Relaxed structures from a DFT study of these cases:
- an O vacancy with added 2 H near the interface of amorphous Al2O3 on bixbyite In2O3(001)
- an O vacancy near the interface of amorphous Al2O3 on bixbyite In2O3(001)

They can include metastable forms and reference structures, such as a clean host or a free molecule. Learned potentials proposed many of the starting structures, and made any amorphous part.

A periodic cell (Al44H2In48O137, charge +4), relaxed in r2SCAN:
231
Lattice="10.1571 0 0 0 10.1571 0 0 0 26.5713" pbc="T T T"
O 6.566 4.003 0.139
O 1.991 4.623 0.348
O 3.903 9.472 0.29
In 2.701 7.819 0.769
In 10.152 5.01 0.868
In 0.169 9.802 0.988
In 7.886 2.666 1.107
In 5.268 5.362 1.115
In 7.504 7.746 1.051
In 5.283 0.578 1.215
In 2.698 2.74 1.169
O 9.292 1.198 2.074
O 6.247 9.081 2.115
O 0.949 6.38 2.204
O 3.925 6.785 2.178
O 4.207 4.023 2.326
O 1.678 9.1 2.348
O 8.964 8.653 2.416
O 3.676 1.291 2.546
O 8.809 4.106 2.452
O 6.73 6.291 2.463
O 6.493 1.731 2.638
O 1.498 3.451 2.768
In 2.544 5.253 2.896
In 7.768 0.1 3.275
In 0.337 7.814 3.539
In 9.971 2.607 3.597
In 5.495 7.709 3.567
In 4.905 2.623 3.775
In 2.669 0.027 3.886
In 7.828 5.197 3.946
O 3.994 8.608 4.733
O 8.715 1.204 4.846
O 1.278 1.495 4.756
O 6.472 3.669 4.795
O 9.189 6.725 4.817
O 6.781 9.145 4.838
O 2.029 5.928 4.977
O 3.707 3.996 5.248
O 6.366 6.444 5.169
O 1.231 8.915 5.162
O 4.059 1.227 5.279
O 9.231 3.945 5.266
H 2.654 5.194 5.286
In 2.527 2.505 6.085
In 5.335 4.958 6.149
In 0.081 0.367 6.155
In 7.769 2.621 6.163
In 0.115 5.475 6.242
In 2.691 7.703 6.179
In 7.77 7.74 6.167
In 5.236 9.887 6.174
O 6.335 1.316 7.177
O 9.157 9.053 7.179
O 1.425 3.987 7.261
O 4.068 6.231 7.285
O 1.636 1.188 7.526
O 8.695 6.279 7.549
O 3.637 9.081 7.527
O 9.069 1.683 7.647
O 6.661 4.101 7.568
O 1.261 6.816 7.566
O 6.403 8.69 7.61
In 7.737 0.088 8.424
In 2.506 5.428 8.562
In 0.46 2.638 8.771
In 5.826 2.628 8.817
In 4.89 7.781 8.791
In 9.9 7.76 8.781
In 2.599 0.059 9.023
H 3.191 2.799 9.075
In 7.758 5.24 9.134
O 3.839 2.112 9.296
O 9.123 3.632 9.881
O 6.412 6.804 9.88
O 1.326 8.699 9.876
O 6.714 1.173 10.01
O 1.754 4.072 9.98
O 3.619 6.475 9.999
O 8.725 9.188 9.956
O 1.348 1.33 10.338
O 6.404 4.028 10.334
O 9.203 6.399 10.326
O 4.083 9.332 10.29
In 5.269 5.599 11.348
In 0.144 9.972 11.343
In 7.826 2.694 11.366
In 0.128 4.878 11.368
In 7.766 7.747 11.36
In 2.704 7.879 11.376
In 5.246 0.444 11.506
In 2.612 2.659 11.487
O 4.123 4.012 12.139
O 1.251 6.447 12.327
O 6.331 9.061 12.296
O 9.22 1.358 12.373
O 6.829 6.315 12.638
O 6.448 1.796 12.665
O 8.761 4.113 12.684
O 4.061 6.887 12.694
O 9.146 8.736 12.667
O 1.715 9.23 12.674
O 3.662 1.301 12.775
O 1.33 3.676 12.79
In 2.728 5.309 13.417
In 7.743 0.1 13.493
In 4.959 2.776 13.899
In 0.447 7.708 13.886
In 9.981 2.747 14.012
In 5.522 7.73 14.022
In 7.892 5.315 14.234
In 2.542 0.088 14.352
O 3.823 4.275 14.806
O 8.931 6.997 14.912
O 6.995 8.964 14.918
O 4.172 9.087 14.991
O 1.077 1.462 15.115
O 6.73 3.586 15.095
O 8.694 1.153 15.201
O 5.812 1.265 15.176
O 2.111 6.355 15.223
O 6.093 6.13 15.29
O 9.368 4.197 15.401
O 1.105 8.971 15.442
Al 7.259 2.014 15.81
Al 8.03 8.098 15.989
Al 0 0.204 16.147
Al 4.783 0.189 16.088
O 3.343 1.206 16.268
Al 6.058 4.731 16.318
Al 3.113 4.953 16.314
O 1.642 3.929 16.453
Al 1.742 7.327 16.718
Al 1.927 2.147 16.8
Al 0.083 4.796 16.811
O 9.146 9.092 16.95
O 4.639 4.083 17.145
O 0.19 6.531 17.262
O 7.511 4.875 17.404
O 7.065 7.614 17.361
O 5.655 9.972 17.528
O 0.626 1.131 17.571
O 7.33 2.103 17.557
O 3.044 6.238 17.587
O 1.463 8.583 17.99
O 9.813 3.974 18.414
Al 7.502 6.309 18.421
Al 9.867 8.143 18.375
O 2.437 2.833 18.535
Al 8.045 3.474 18.473
Al 5.891 8.414 18.5
Al 4.164 3.238 18.621
Al 6.531 0.868 18.716
O 4.197 8.21 18.946
Al 0.741 0.732 19.316
Al 3.79 6.418 19.314
O 5.979 6.517 19.255
Al 2.599 8.78 19.305
O 5.007 1.829 19.377
O 8.806 6.973 19.449
Al 1.119 3.598 19.516
O 6.846 9.435 19.575
O 9.755 9.53 19.644
O 6.912 3.947 19.717
O 4.213 4.6 19.716
O 2.442 0.302 19.786
O 7.717 1.485 20.008
O 2.191 7.264 20.104
O 0.296 2.194 20.251
Al 5.909 5.3 20.614
O 1.837 4.729 20.678
Al 8.232 9.887 20.66
Al 3.943 1.035 20.776
Al 6.52 2.583 20.919
O 4.376 6.35 21.208
Al 8.506 6.84 21.254
Al 1.541 6.334 21.433
Al 3.639 4.248 21.53
O 3.105 2.448 21.565
O 5.568 1.222 21.722
Al 9.352 2.311 21.687
O 7.255 5.739 21.719
O 5.455 3.939 21.792
O 7.864 8.426 21.793
O 3.734 9.494 21.771
O 9.155 0.567 22.047
O 10.002 6.18 21.974
O 7.812 3.007 22.087
Al 3.995 7.737 22.203
O 0.251 3.403 22.656
O 2.351 7.303 22.74
O 1.476 0.973 23.013
Al 1.947 2.835 22.987
Al 6.913 4.246 23.061
O 2.862 4.476 23.15
Al 2.922 10.154 23.18
Al 6.915 8.327 23.322
Al 10.149 0.059 23.4
Al 9.948 4.996 23.383
Al 5.709 1.196 23.463
O 5.199 7.762 23.521
O 0.112 8.544 23.924
O 6.865 10.032 23.984
O 4.081 0.937 24.111
O 8.411 4.707 24.131
O 6.17 2.726 24.163
O 6.065 5.363 24.17
O 7.925 7.387 24.396
Al 1.732 7.645 24.433
O 0.861 5.851 24.555
O 2.515 9.286 24.617
O 9.478 1.011 24.802
O 1.741 3.054 24.789
Al 4.852 6.425 24.868
Al 2.435 4.821 25.09
Al 7.468 5.809 25.203
O 3.132 6.787 25.337
Al 9.429 7.767 25.346
Al 7.894 0.343 25.359
Al 0.46 2.177 25.585
Al 5.337 3.257 25.604
Al 3.225 0.455 25.699
O 4.216 4.637 25.676
O 6.037 6.775 26.264
O 0.854 8.04 26.316
O 8.585 9.127 26.282
O 4.234 1.993 26.435
O 6.94 1.158 26.531
O 8.759 6.345 26.488
O 1.584 1.09 26.556
O 9.603 3.183 26.552

A periodic cell (Al44H2In48O137, charge +3, net moment 1 μB), relaxed in r2SCAN:
231
Lattice="10.1571 0 0 0 10.1571 0 0 0 26.5713" pbc="T T T"
O 6.58 4.005 0.12
O 1.992 4.609 0.303
O 3.892 9.444 0.301
In 2.684 7.777 0.813
In 0.031 4.986 0.92
In 0.18 9.799 0.997
In 7.892 2.661 1.106
In 5.285 5.363 1.12
In 7.524 7.731 1.065
In 5.281 0.557 1.216
In 2.705 2.75 1.15
O 9.3 1.196 2.074
O 6.262 9.072 2.115
O 1.041 6.388 2.203
O 3.947 6.765 2.21
O 4.215 3.998 2.276
O 8.987 8.642 2.417
O 1.685 9.108 2.357
O 3.671 1.295 2.532
O 8.801 4.109 2.454
O 6.74 6.286 2.468
O 6.501 1.721 2.622
O 1.456 3.49 2.704
In 2.598 5.221 2.992
In 7.783 0.095 3.28
In 9.975 2.614 3.61
In 5.5 7.71 3.587
In 0.363 7.803 3.551
In 4.917 2.624 3.753
In 2.669 0.051 3.899
In 7.822 5.198 3.966
O 3.993 8.633 4.738
O 8.727 1.213 4.844
O 1.301 1.54 4.768
O 6.46 3.665 4.791
O 9.188 6.739 4.814
O 6.782 9.15 4.835
O 1.976 5.987 5
O 3.67 4.066 5.108
O 6.364 6.438 5.178
O 1.231 8.947 5.164
O 4.078 1.262 5.269
O 9.223 3.962 5.257
H 2.602 5.268 5.32
In 2.57 2.554 6.1
In 0.099 0.398 6.172
In 7.772 2.634 6.17
In 5.307 4.943 6.156
In 2.681 7.742 6.208
In 7.766 7.752 6.174
In 5.237 9.907 6.178
In 0.096 5.492 6.267
O 6.336 1.328 7.172
O 1.399 4.004 7.244
O 9.163 9.07 7.181
O 4.068 6.278 7.256
O 1.662 1.216 7.54
O 3.64 9.119 7.538
O 9.079 1.691 7.642
O 6.701 4.112 7.551
O 8.69 6.307 7.555
O 1.272 6.819 7.597
O 6.403 8.706 7.61
In 7.734 0.11 8.423
In 2.548 5.391 8.544
In 0.457 2.657 8.773
In 5.767 2.663 8.79
In 4.887 7.791 8.787
In 9.902 7.769 8.785
In 2.588 0.064 9.046
H 3.228 2.686 9.02
In 7.753 5.247 9.13
O 3.828 2.054 9.452
O 9.105 3.641 9.879
O 6.41 6.818 9.879
O 1.315 8.706 9.895
O 6.698 1.207 9.993
O 1.719 4.095 9.995
O 3.623 6.474 9.998
O 8.713 9.202 9.959
O 1.308 1.336 10.347
O 6.387 4.043 10.328
O 9.192 6.411 10.335
O 4.075 9.315 10.305
In 7.809 2.703 11.347
In 5.257 5.606 11.336
In 0.128 9.982 11.343
In 0.124 4.883 11.358
In 7.753 7.757 11.351
In 2.696 7.873 11.373
In 5.237 0.459 11.481
In 2.612 2.67 11.463
O 4.119 4.021 12.153
O 1.242 6.447 12.342
O 6.319 9.076 12.294
O 9.201 1.366 12.382
O 6.817 6.328 12.641
O 6.438 1.803 12.661
O 8.755 4.116 12.682
O 4.05 6.888 12.702
O 9.13 8.745 12.672
O 1.701 9.228 12.68
O 3.654 1.305 12.782
O 1.333 3.674 12.797
In 2.725 5.303 13.417
In 7.726 0.111 13.487
In 4.95 2.779 13.887
In 0.436 7.72 13.873
In 9.977 2.746 13.999
In 5.518 7.734 14.01
In 7.889 5.318 14.223
In 2.544 0.091 14.339
O 3.833 4.282 14.816
O 8.93 6.996 14.916
O 6.988 8.968 14.918
O 4.167 9.086 14.997
O 1.074 1.457 15.116
O 6.729 3.588 15.094
O 8.691 1.15 15.208
O 5.809 1.27 15.179
O 2.119 6.342 15.237
O 6.098 6.14 15.295
O 9.366 4.194 15.401
O 1.109 8.96 15.449
Al 7.258 2.017 15.807
Al 8.023 8.098 15.983
Al 4.781 0.191 16.085
Al 10.155 0.202 16.141
O 3.342 1.206 16.277
Al 6.049 4.732 16.307
Al 3.108 4.961 16.313
O 1.642 3.926 16.459
Al 1.74 7.334 16.709
Al 1.923 2.143 16.795
Al 0.084 4.797 16.803
O 9.143 9.088 16.948
O 4.64 4.085 17.151
O 0.191 6.53 17.264
O 7.503 4.876 17.401
O 7.062 7.618 17.363
O 5.652 9.973 17.529
O 0.623 1.126 17.57
O 7.33 2.101 17.557
O 3.044 6.24 17.595
O 1.46 8.58 17.995
O 9.809 3.974 18.41
Al 7.496 6.309 18.416
Al 9.865 8.136 18.369
O 2.435 2.825 18.537
Al 8.042 3.479 18.463
Al 5.888 8.415 18.497
Al 4.162 3.232 18.617
Al 6.532 0.865 18.715
O 4.197 8.21 18.951
Al 0.74 0.724 19.312
Al 3.793 6.414 19.313
O 5.974 6.51 19.252
Al 2.597 8.772 19.309
O 5.007 1.825 19.379
O 8.802 6.968 19.445
Al 1.115 3.592 19.509
O 6.843 9.429 19.576
O 9.752 9.522 19.643
O 6.912 3.938 19.715
O 4.213 4.592 19.717
O 2.44 0.295 19.789
O 7.716 1.473 20.013
O 2.193 7.257 20.108
O 0.293 2.187 20.243
Al 5.91 5.292 20.612
O 1.836 4.722 20.67
Al 8.23 9.878 20.662
Al 3.945 1.025 20.776
Al 6.518 2.575 20.918
O 4.38 6.344 21.207
Al 8.509 6.831 21.25
Al 1.548 6.324 21.439
Al 3.64 4.238 21.523
O 3.107 2.439 21.56
O 5.569 1.213 21.724
Al 9.348 2.3 21.68
O 7.258 5.73 21.712
O 5.456 3.932 21.79
O 7.865 8.415 21.795
O 3.738 9.486 21.769
O 9.156 0.557 22.046
O 10.004 6.172 21.967
O 7.811 2.998 22.085
Al 4.001 7.729 22.208
O 0.249 3.396 22.64
O 2.356 7.299 22.741
O 1.477 0.96 22.997
Al 1.942 2.825 22.974
Al 6.916 4.236 23.064
O 2.854 4.471 23.134
Al 2.924 10.145 23.179
Al 6.924 8.309 23.332
Al 10.152 0.049 23.401
Al 9.95 4.988 23.379
Al 5.714 1.181 23.466
O 5.206 7.752 23.523
O 0.113 8.536 23.926
O 6.874 10.018 23.985
O 4.088 0.918 24.111
O 8.417 4.691 24.13
O 6.172 2.717 24.157
O 6.079 5.361 24.165
O 7.936 7.367 24.403
Al 1.739 7.636 24.443
O 0.866 5.849 24.537
O 2.515 9.278 24.612
O 9.481 1.006 24.798
O 1.738 3.04 24.768
Al 4.857 6.405 24.874
Al 2.437 4.813 25.075
Al 7.478 5.785 25.22
O 3.139 6.776 25.336
Al 7.902 0.332 25.363
Al 9.438 7.75 25.355
Al 0.463 2.173 25.585
Al 5.343 3.242 25.605
Al 3.228 0.431 25.706
O 4.224 4.623 25.651
O 6.047 6.764 26.265
O 0.864 8.03 26.312
O 8.594 9.117 26.284
O 4.242 1.974 26.426
O 1.589 1.083 26.547
O 6.94 1.155 26.522
O 8.779 6.326 26.5
O 9.609 3.179 26.554

A periodic cell (Al44H2In48O137, charge +2), relaxed in r2SCAN:
231
Lattice="10.1571 0 0 0 10.1571 0 0 0 26.5713" pbc="T T T"
O 6.604 4.012 0.101
O 1.996 4.598 0.266
O 3.891 9.419 0.31
In 2.679 7.744 0.859
In 0.07 4.958 0.976
In 0.199 9.795 1.012
In 7.906 2.657 1.114
In 2.718 2.757 1.132
In 5.31 5.364 1.13
In 7.55 7.718 1.083
In 5.286 0.538 1.223
O 9.321 1.194 2.081
O 6.281 9.061 2.119
O 4.234 3.973 2.222
O 1.12 6.385 2.221
O 3.974 6.745 2.24
O 9.015 8.633 2.422
O 1.699 9.115 2.375
O 3.669 1.297 2.518
O 8.798 4.106 2.463
O 6.756 6.283 2.477
O 6.515 1.708 2.612
O 1.429 3.521 2.646
In 2.657 5.182 3.081
In 7.806 0.093 3.289
In 10.003 2.622 3.636
In 5.508 7.708 3.612
In 0.394 7.794 3.571
In 4.929 2.626 3.734
In 2.673 0.086 3.925
In 7.82 5.197 3.989
O 3.996 8.652 4.747
O 8.755 1.221 4.842
O 1.351 1.606 4.816
O 6.452 3.659 4.787
O 9.189 6.754 4.818
O 6.792 9.151 4.831
O 3.645 4.131 4.98
O 1.93 6.045 5.029
O 4.105 1.281 5.249
O 9.225 3.981 5.246
O 6.362 6.426 5.195
O 1.237 8.982 5.172
H 2.55 5.343 5.367
In 0.128 0.435 6.196
In 2.671 2.602 6.184
In 7.788 2.649 6.173
In 5.285 4.915 6.18
In 2.674 7.778 6.243
In 7.766 7.766 6.184
In 5.244 9.923 6.178
In 0.083 5.51 6.295
O 6.352 1.338 7.145
O 1.351 4.018 7.236
O 4.077 6.334 7.225
O 9.17 9.093 7.182
O 6.793 4.134 7.519
O 1.677 1.232 7.572
O 9.092 1.704 7.643
O 8.695 6.346 7.567
O 1.296 6.813 7.637
O 6.402 8.723 7.611
O 3.642 9.162 7.551
In 7.725 0.146 8.418
In 2.617 5.319 8.511
In 5.654 2.729 8.701
In 0.457 2.675 8.778
In 4.877 7.8 8.777
In 9.905 7.78 8.784
In 2.573 0.069 9.077
H 3.28 2.593 9.076
In 7.748 5.255 9.122
O 3.801 1.966 9.615
O 6.654 1.269 9.943
O 9.095 3.656 9.882
O 6.402 6.833 9.872
O 1.296 8.715 9.915
O 1.702 4.103 10.01
O 3.618 6.466 9.989
O 8.691 9.222 9.957
O 6.357 4.062 10.298
O 9.177 6.428 10.343
O 4.061 9.287 10.32
O 1.252 1.343 10.367
In 7.769 2.716 11.305
In 0.112 4.888 11.348
In 5.239 5.606 11.314
In 7.73 7.773 11.334
In 0.097 9.991 11.343
In 5.222 0.489 11.429
In 2.681 7.86 11.363
In 2.586 2.67 11.468
O 4.104 4.028 12.165
O 6.296 9.102 12.278
O 9.161 1.377 12.383
O 1.228 6.445 12.352
O 6.415 1.816 12.642
O 6.795 6.344 12.636
O 8.733 4.119 12.671
O 4.032 6.888 12.703
O 9.103 8.755 12.674
O 1.68 9.222 12.682
O 3.639 1.304 12.794
O 1.319 3.677 12.815
In 2.718 5.299 13.418
In 7.691 0.126 13.474
In 4.935 2.78 13.871
In 0.415 7.733 13.856
In 9.953 2.742 13.982
In 5.508 7.738 13.988
In 7.877 5.322 14.204
In 2.54 0.089 14.323
O 3.839 4.288 14.825
O 8.924 6.994 14.915
O 6.975 8.969 14.909
O 4.156 9.081 15.003
O 1.064 1.452 15.112
O 6.722 3.589 15.089
O 8.681 1.147 15.21
O 5.803 1.271 15.174
O 2.121 6.33 15.248
O 6.097 6.15 15.293
O 9.355 4.191 15.397
O 1.106 8.949 15.452
Al 7.25 2.02 15.802
Al 8.009 8.097 15.971
Al 4.775 0.19 16.079
Al 10.147 0.2 16.131
O 3.339 1.207 16.28
Al 6.035 4.734 16.291
Al 3.1 4.966 16.312
O 1.638 3.923 16.461
Al 1.733 7.34 16.698
Al 1.915 2.138 16.783
Al 0.08 4.798 16.791
O 9.134 9.084 16.941
O 4.638 4.086 17.156
O 0.186 6.53 17.261
O 7.49 4.877 17.394
O 7.056 7.622 17.36
O 5.647 9.974 17.527
O 0.617 1.119 17.565
O 7.326 2.099 17.556
O 3.04 6.24 17.601
O 1.454 8.576 17.998
Al 8.034 3.485 18.449
O 9.802 3.974 18.402
Al 7.486 6.309 18.407
Al 9.858 8.131 18.359
O 2.43 2.817 18.534
Al 5.881 8.417 18.49
Al 4.156 3.225 18.613
Al 6.531 0.862 18.713
O 4.194 8.209 18.951
O 5.965 6.502 19.246
Al 0.738 0.715 19.304
Al 3.795 6.41 19.311
Al 2.592 8.763 19.311
O 5.005 1.819 19.38
O 8.794 6.963 19.438
Al 1.108 3.588 19.498
O 6.838 9.422 19.575
O 9.745 9.516 19.638
O 6.911 3.928 19.712
O 4.211 4.583 19.718
O 2.436 0.287 19.789
O 7.713 1.461 20.015
O 2.194 7.249 20.111
O 0.288 2.18 20.234
Al 5.91 5.284 20.61
O 1.832 4.715 20.659
Al 8.227 9.869 20.662
Al 3.947 1.014 20.776
Al 6.517 2.567 20.918
O 4.383 6.34 21.204
Al 8.512 6.823 21.244
Al 1.555 6.313 21.444
Al 3.64 4.226 21.516
O 3.109 2.429 21.555
O 5.572 1.205 21.725
Al 9.348 2.291 21.674
O 7.263 5.72 21.703
O 5.457 3.924 21.788
O 7.868 8.405 21.797
O 3.742 9.478 21.766
O 9.159 0.548 22.044
O 10.007 6.164 21.96
O 7.812 2.991 22.08
Al 4.008 7.721 22.213
O 0.249 3.39 22.626
O 2.362 7.296 22.742
O 1.481 0.946 22.985
Al 1.938 2.814 22.964
Al 6.922 4.226 23.067
O 2.846 4.468 23.115
Al 2.929 10.136 23.179
Al 6.936 8.292 23.344
Al 10.155 0.04 23.403
Al 9.955 4.981 23.377
Al 5.723 1.167 23.469
O 5.216 7.744 23.523
O 0.118 8.53 23.933
O 6.886 10.006 23.989
O 4.097 0.901 24.109
O 8.426 4.675 24.128
O 6.178 2.708 24.151
O 6.097 5.36 24.16
O 7.949 7.348 24.413
O 0.873 5.847 24.521
Al 1.749 7.627 24.453
O 2.522 9.269 24.609
O 1.739 3.028 24.75
O 9.487 1.002 24.794
Al 4.866 6.386 24.881
Al 2.443 4.808 25.062
Al 7.491 5.759 25.241
O 3.149 6.761 25.332
Al 7.914 0.322 25.372
Al 9.451 7.734 25.368
Al 0.47 2.168 25.588
Al 5.356 3.228 25.607
O 4.234 4.605 25.625
Al 3.237 0.41 25.713
O 6.059 6.753 26.267
O 0.881 8.019 26.316
O 8.608 9.109 26.289
O 4.256 1.955 26.417
O 1.599 1.074 26.538
O 6.947 1.154 26.519
O 8.8 6.31 26.515
O 9.62 3.174 26.558

A periodic cell (Al44H2In48O137, charge +3, net moment 1 μB), relaxed in r2SCAN:
231
Lattice="10.1571 0 0 0 10.1571 0 0 0 26.5713" pbc="T T T"
O 6.548 3.981 0.155
O 1.976 4.555 0.226
O 3.865 9.405 0.322
In 0.071 4.968 0.927
In 2.656 7.701 0.855
In 0.199 9.766 1.012
In 7.888 2.647 1.096
In 2.707 2.79 1.148
In 5.258 5.363 1.136
In 7.555 7.697 1.088
In 5.278 0.517 1.198
O 9.307 1.178 2.076
O 1.14 6.372 2.13
O 6.285 9.052 2.118
O 4.187 4.009 2.284
O 3.96 6.754 2.288
O 9.031 8.594 2.445
O 1.695 9.089 2.383
O 3.659 1.288 2.516
O 8.79 4.102 2.455
O 6.725 6.282 2.505
O 6.507 1.68 2.614
O 1.44 3.55 2.691
In 2.617 5.225 3.241
In 7.813 0.059 3.262
In 9.982 2.625 3.578
In 0.447 7.717 3.583
In 5.47 7.726 3.587
In 4.917 2.595 3.688
In 2.638 0.092 3.891
In 7.822 5.207 3.953
O 8.741 1.202 4.828
O 1.302 1.621 4.775
O 6.472 3.63 4.755
O 9.091 6.769 4.804
O 3.991 8.695 4.763
O 6.763 9.179 4.849
O 1.753 6.328 4.882
O 3.627 4.073 4.991
O 1.193 9.081 5.168
O 4.074 1.319 5.272
O 9.233 3.992 5.263
O 6.267 6.444 5.26
In 2.572 2.611 6.101
In 7.809 2.596 6.117
In 5.244 4.776 6.074
In 0.12 0.454 6.189
In 0.185 5.557 6.171
In 2.588 7.842 6.177
In 7.771 7.807 6.166
In 5.214 9.973 6.182
H 4.979 6.971 6.47
H 7.599 5.051 7.001
O 4.315 6.539 7.061
O 6.297 1.471 7.189
O 1.431 4.061 7.245
O 9.169 9.101 7.194
O 6.986 4.358 7.358
O 8.71 6.305 7.544
O 1.693 1.288 7.558
O 9.099 1.722 7.624
O 1.323 6.838 7.63
O 6.4 8.795 7.612
O 3.622 9.178 7.554
In 7.752 0.177 8.435
In 2.471 5.354 8.601
In 0.47 2.68 8.791
In 9.919 7.814 8.792
In 5.525 2.625 8.853
In 4.902 7.919 8.86
In 2.627 0.161 9.109
In 7.805 5.317 9.254
O 3.933 1.771 9.895
O 9.092 3.676 9.879
O 3.647 6.44 9.88
O 6.419 6.869 9.883
O 1.32 8.751 9.889
O 6.753 1.266 9.958
O 1.647 4.122 10.035
O 8.709 9.226 9.957
O 6.333 4.075 10.193
O 1.221 1.364 10.352
O 9.223 6.472 10.369
O 4.054 9.209 10.353
In 7.785 2.704 11.308
In 5.243 5.617 11.316
In 5.146 0.556 11.411
In 2.631 2.677 11.415
In 0.108 4.889 11.403
In 7.723 7.835 11.372
In 2.655 7.866 11.357
In 0.102 10.009 11.363
O 4.109 4.058 12.144
O 1.233 6.459 12.343
O 6.263 9.161 12.259
O 9.154 1.391 12.388
O 6.383 1.867 12.617
O 6.799 6.354 12.612
O 8.708 4.131 12.659
O 4.029 6.891 12.653
O 9.097 8.787 12.69
O 1.676 9.232 12.675
O 3.604 1.335 12.849
O 1.326 3.668 12.79
In 2.714 5.301 13.416
In 7.644 0.166 13.484
In 4.917 2.78 13.895
In 0.413 7.744 13.871
In 9.962 2.744 13.991
In 5.484 7.753 13.985
In 7.859 5.326 14.213
In 2.529 0.107 14.334
O 3.826 4.297 14.818
O 8.912 6.998 14.901
O 6.967 8.959 14.889
O 4.145 9.084 14.999
O 1.054 1.463 15.12
O 6.706 3.593 15.095
O 8.672 1.159 15.204
O 5.82 1.254 15.152
O 2.109 6.348 15.229
O 6.074 6.146 15.267
O 9.349 4.202 15.379
O 1.097 8.968 15.447
Al 7.245 2.029 15.81
Al 8.001 8.102 15.966
Al 4.772 0.195 16.073
Al 10.136 0.208 16.136
O 3.343 1.227 16.265
Al 6.024 4.745 16.297
Al 3.091 4.965 16.315
O 1.625 3.929 16.448
Al 1.726 7.337 16.704
Al 1.91 2.145 16.79
Al 0.067 4.8 16.79
O 9.122 9.09 16.934
O 4.624 4.09 17.15
O 0.174 6.533 17.248
O 7.039 7.619 17.346
O 7.483 4.882 17.39
O 5.642 9.98 17.518
O 0.613 1.122 17.566
O 7.315 2.106 17.558
O 3.028 6.243 17.593
O 1.442 8.578 17.993
O 9.793 3.977 18.397
Al 7.476 6.315 18.406
Al 9.846 8.139 18.359
O 2.42 2.828 18.527
Al 8.024 3.489 18.456
Al 5.87 8.42 18.485
Al 4.148 3.231 18.616
Al 6.519 0.867 18.715
O 4.181 8.213 18.939
O 5.955 6.508 19.243
Al 0.727 0.72 19.309
Al 3.785 6.416 19.312
Al 2.581 8.768 19.307
O 4.994 1.822 19.379
O 8.784 6.969 19.434
Al 1.098 3.593 19.502
O 6.828 9.427 19.568
O 9.734 9.522 19.634
O 6.898 3.937 19.713
O 4.2 4.59 19.715
O 2.426 0.291 19.786
O 7.7 1.469 20.016
O 2.184 7.254 20.107
O 0.274 2.186 20.232
Al 5.897 5.292 20.612
O 1.823 4.72 20.663
Al 8.214 9.873 20.66
Al 3.934 1.015 20.776
Al 6.501 2.573 20.92
O 4.374 6.348 21.202
Al 8.498 6.828 21.242
Al 1.54 6.322 21.44
O 3.095 2.433 21.545
Al 3.626 4.228 21.516
O 5.555 1.211 21.729
Al 9.327 2.293 21.669
O 7.248 5.727 21.707
O 5.442 3.931 21.79
O 7.851 8.409 21.791
O 3.733 9.48 21.769
O 9.143 0.551 22.041
O 9.993 6.168 21.957
O 7.794 2.994 22.085
Al 3.996 7.724 22.213
O 0.233 3.39 22.62
O 2.353 7.292 22.745
O 1.471 0.936 22.966
Al 1.92 2.801 22.95
Al 6.904 4.23 23.069
O 2.838 4.457 23.122
Al 2.921 10.135 23.185
Al 6.916 8.302 23.334
Al 10.146 0.037 23.392
Al 9.941 4.98 23.368
Al 5.707 1.173 23.473
O 5.199 7.746 23.529
O 0.103 8.525 23.923
O 6.872 10.011 23.986
O 4.085 0.899 24.124
O 8.412 4.685 24.127
O 6.162 2.712 24.163
O 6.081 5.365 24.168
O 7.929 7.368 24.412
O 0.866 5.836 24.517
Al 1.736 7.625 24.453
O 2.499 9.272 24.614
O 1.728 2.996 24.735
O 9.481 0.99 24.796
Al 4.851 6.394 24.887
Al 2.43 4.779 25.034
Al 7.48 5.785 25.219
O 3.136 6.768 25.347
Al 7.906 0.312 25.366
Al 9.437 7.746 25.358
Al 0.463 2.155 25.592
Al 5.332 3.223 25.616
O 4.22 4.608 25.633
Al 3.209 0.404 25.725
O 6.046 6.746 26.285
O 0.86 8.019 26.307
O 8.595 9.104 26.302
O 4.236 1.955 26.438
O 6.936 1.136 26.518
O 8.784 6.307 26.503
O 1.582 1.071 26.564
O 9.605 3.163 26.561
